Relaxed structures: R-3m CuInO2(01-12) on P63mc InN(10-10)

2 cells of CuInO2(01-12) on 2 of InN(10-10), with [20-2-1] along [1-21-3]; the film is strained by +3.8% and −2.9% in the plane and −0.1% along its normal. The learned potential PET-MAD placed the film on the substrate, for up to three pairs of terminations. DFT then relaxed up to 6 Å on each side of the interface, with the rest of the substrate held and the rest of the film rigid, and the same atoms of each slab alone.

The interface (18 Cu, 50 In, 32 N and 36 O atoms), relaxed in r2SCAN+rVV10:
136
Lattice="3.5404 5.723 0 -3.5404 5.723 0 0 0 60.48" pbc="T T F"
N -1.771 3.538 6.744
N 1.769 3.538 6.744
In -1.772 5.551 7.032
In 1.768 5.551 7.032
In 0 2.881 7.675
In 0 8.604 7.675
N -0.002 0.724 7.758
N -0.002 6.447 7.758
N -0.001 3.559 9.792
N -0.001 9.282 9.792
In -0.001 5.714 9.86
In -0.001 11.437 9.86
In -1.771 2.888 10.809
In 1.77 2.888 10.809
N -1.772 6.438 10.82
N 1.769 6.438 10.82
N -1.77 3.566 12.865
N 1.77 3.566 12.865
In -1.77 5.734 12.865
In 1.77 5.734 12.865
N 0 0.705 13.887
In 0 2.872 13.887
N 0 6.428 13.887
In 0 8.595 13.887
In 0 0.011 15.931
N 0 3.566 15.931
In 0 5.734 15.931
N 0 9.289 15.931
In -1.77 2.872 16.953
In 1.77 2.872 16.953
N -1.77 6.428 16.953
N 1.77 6.428 16.953
N -1.77 3.566 18.997
N 1.77 3.566 18.997
In -1.77 5.734 18.997
In 1.77 5.734 18.997
N 0 0.705 20.019
In 0 2.872 20.019
N 0 6.428 20.019
In 0 8.595 20.019
In 0 0.011 22.063
N 0 3.566 22.063
In 0 5.734 22.063
N 0 9.289 22.063
In -1.77 2.872 23.085
In 1.77 2.872 23.085
N -1.77 6.428 23.085
N 1.77 6.428 23.085
N -1.776 3.581 25.122
N 1.781 3.555 25.138
In -1.764 5.749 25.14
In 1.765 5.723 25.116
N -0.018 0.694 26.141
In -0.011 2.86 26.101
In 0.018 8.579 26.135
N 0.019 6.422 26.166
N 0.001 3.605 28.129
In 3.503 5.7 28.188
In 0.041 5.77 28.247
N 0.023 9.257 28.227
N -1.798 6.396 29.084
In -1.81 8.508 29.052
In -1.701 2.871 29.172
N 1.814 6.449 29.299
Cu -2.04 5.74 30.848
O 1.523 3.735 30.992
In 1.659 5.927 31.449
O -0.361 6.644 31.512
Cu -0.087 3.14 31.6
In -0.21 8.659 31.866
O 1.923 8.093 32.116
O 0.176 10.79 32.055
O 1.567 5.756 33.68
O -0.257 8.672 33.965
In 0.026 10.793 34.243
Cu 0.037 4.983 34.302
In 1.725 7.847 34.29
Cu -1.818 7.959 34.518
O -1.549 4.254 34.836
O 0.159 1.409 34.857
O 1.395 7.665 36.407
O -0.375 10.527 36.407
In -0.155 1.174 36.982
In -1.925 4.035 36.982
Cu 1.613 4.04 36.984
Cu -0.157 6.902 36.984
O 0.064 3.267 37.558
O -1.707 6.129 37.558
O -0.481 0.931 39.117
O -2.251 3.793 39.117
In -0.261 3.024 39.693
In -2.032 5.886 39.693
Cu 1.507 5.891 39.695
Cu -0.264 8.752 39.695
O -0.042 5.118 40.269
O -1.813 7.98 40.269
O -0.587 2.782 41.828
O -2.357 5.643 41.828
In -0.368 4.875 42.403
In -2.138 7.736 42.403
Cu 1.401 7.741 42.406
Cu -0.37 10.603 42.406
O 1.622 4.107 42.979
O -0.149 6.968 42.979
O 1.077 1.77 44.539
O -0.693 4.632 44.539
Cu -0.476 1.007 45.116
Cu -2.246 3.869 45.116
In 1.297 3.864 45.114
In -0.474 6.725 45.114
O 1.515 5.957 45.69
O -0.255 8.819 45.69
O 0.971 3.621 47.249
O -0.8 6.483 47.249
Cu -0.582 2.858 47.827
Cu -2.352 5.719 47.827
In 1.19 5.714 47.825
In -0.58 8.576 47.825
O 1.409 7.808 48.401
O -0.361 10.669 48.401
O 0.828 5.479 49.941
O -0.942 8.341 49.941
Cu 1.031 1.851 50.441
Cu -0.739 4.712 50.441
In 2.791 4.704 50.537
In 1.021 7.565 50.537
O -0.521 1.09 51.007
O -2.291 3.951 51.007
O 2.528 4.55 52.71
O 0.758 7.411 52.71
In 2.882 6.696 53.149
In 1.112 9.557 53.149
Cu 0.932 3.755 53.155
Cu -0.838 6.617 53.155
O -0.602 2.969 53.755
O -2.372 5.83 53.755

The strained slab of R-3m CuInO2(01-12) alone (18 Cu, 18 In and 36 O atoms), relaxed in r2SCAN+rVV10:
72
Lattice="3.5404 5.723 0 -3.5404 5.723 0 0 0 35.84" pbc="T T F"
O 1.601 3.889 6.573
O -0.169 6.751 6.573
Cu 0.065 3.106 7.165
In 1.659 5.887 7.177
Cu -1.705 5.969 7.165
In -0.112 8.75 7.177
O 2.011 8.034 7.603
O 0.242 10.897 7.603
O 1.529 5.776 9.309
O -0.241 8.637 9.309
In 1.755 7.885 9.787
In -0.015 10.746 9.787
Cu -0.023 5.016 9.881
Cu -1.793 7.878 9.88
O 0.177 1.387 10.373
O -1.593 4.248 10.373
O 1.374 7.646 11.922
O -0.396 10.507 11.922
In -0.176 1.154 12.498
In -1.947 4.016 12.498
Cu 1.592 4.021 12.5
Cu -0.178 6.883 12.5
O 0.043 3.248 13.073
O -1.728 6.11 13.073
O -0.502 0.912 14.633
O -2.272 3.773 14.633
In -0.282 3.005 15.208
In -2.053 5.866 15.208
Cu 1.486 5.872 15.21
Cu -0.285 8.733 15.21
O -0.064 5.098 15.784
O -1.834 7.96 15.784
O -0.608 2.762 17.343
O -2.379 5.624 17.343
In -0.389 4.855 17.919
In -2.159 7.717 17.919
Cu 1.379 7.722 17.921
Cu -0.391 10.584 17.921
O 1.601 4.088 18.495
O -0.17 6.949 18.495
O 1.056 1.751 20.054
O -0.715 4.613 20.054
Cu -0.497 0.988 20.632
Cu -2.267 3.849 20.632
In 1.276 3.844 20.629
In -0.495 6.706 20.629
O 1.494 5.938 21.205
O -0.276 8.8 21.205
O 0.95 3.602 22.765
O -0.821 6.463 22.765
Cu -0.603 2.838 23.342
Cu -2.373 5.7 23.342
In 1.169 5.695 23.34
In -0.601 8.556 23.34
O 1.388 7.788 23.916
O -0.382 10.65 23.916
O 0.807 5.46 25.457
O -0.964 8.321 25.457
Cu 1.01 1.831 25.957
Cu -0.761 4.693 25.957
In 2.77 4.684 26.053
In 1 7.546 26.053
O -0.542 1.07 26.523
O -2.313 3.932 26.523
O 2.507 4.53 28.225
O 0.737 7.392 28.225
Cu 0.911 3.736 28.67
Cu -0.86 6.597 28.67
In 2.861 6.676 28.665
In 1.091 9.538 28.665
O -0.623 2.949 29.27
O -2.393 5.811 29.27
